LaYNi2O5 (Pm)

LaYNi2O5 was derived from La2Ni2O5 (P42/m; itself a constructed crystal) by replacing 50% of the La by Y in an ordered pattern.

How was it computed?
HSE06: hybrid DFT, gave the structure
r2SCAN: meta-GGA DFT, relaxed for itself

Computing times, on virtual CPUs of a shared AMD EPYC server
Method | k-points | One run
HSE06 | 3×3×3 | 72 s on 2 CPUs
r2SCAN | 3×3×4 | 75 s on 1 CPU
r2SCAN+rVV10 | 3×3×4 | 45 s on 1 CPU
r2SCAN0 | 3×3×3 | 1.9 min on 2 CPUs
One run is the wall time to compute the 18-atom cell from scratch, at fixed geometry with those k-points, plus any analysis of its bands, orbitals and charges, which differs between methods. Semilocal runs correct the energies, forces and stresses of HSE06 and r2SCAN0 for a coarse k-mesh, and a single run's time leaves them out.

The properties listed below are for a state with no moment on Ni. The HSE06 k-mesh is coarse, which can put its gap about 0.05 eV off.

What does the calculation predict?
Method | Band gap (eV) | Formation energy (eV/atom) | Volume per atom (Å³) | Bulk modulus (GPa)
HSE06 | 3.35 | −2.537 | 12.25 | 151
r2SCAN | 1.07 | −2.562 | 12.28 | 153

r2SCAN0 typically makes a semiconductor's gap 0.7 eV too wide. The hybrid r2SCAN0 in a DFT program disagrees on the band gap, giving 4.65 eV.

What is known of its stability?
At 0 K, PBEsol in a DFT program finds no imaginary vibration at the zone centre. Its HSE06 energy of mixing from La2Ni2O5 and Y2Ni2O5 in the P42/m structure is +12 meV/atom.

Where are the atoms?
data_LaYNi2O5
_symmetry_space_group_name_H-M 'Pm'
_symmetry_Int_Tables_number 6
_cell_length_a 6.438
_cell_length_b 5.318
_cell_length_c 6.439
_cell_angle_alpha 90
_cell_angle_beta 90.3
_cell_angle_gamma 90
loop_
_atom_site_label
_atom_site_fract_x
_atom_site_fract_y
_atom_site_fract_z
O1 0.0191 0.25 0.9946
O2 0.7812 0.2414 0.5887
O3 0.2143 0.2458 0.4099
O4 0.5795 0.2598 0.2149
O5 0.4042 0.2538 0.7822
Ni1 0.5882 0 0.6789
Ni2 0.4049 0 0.319
Ni3 0.6742 0.5 0.4087
Ni4 0.3153 0.5 0.5912
La1 0.8972 0 0.2716
Y1 0.1226 0 0.7428
Y2 0.2667 0.5 0.1156
La2 0.7343 0.5 0.8917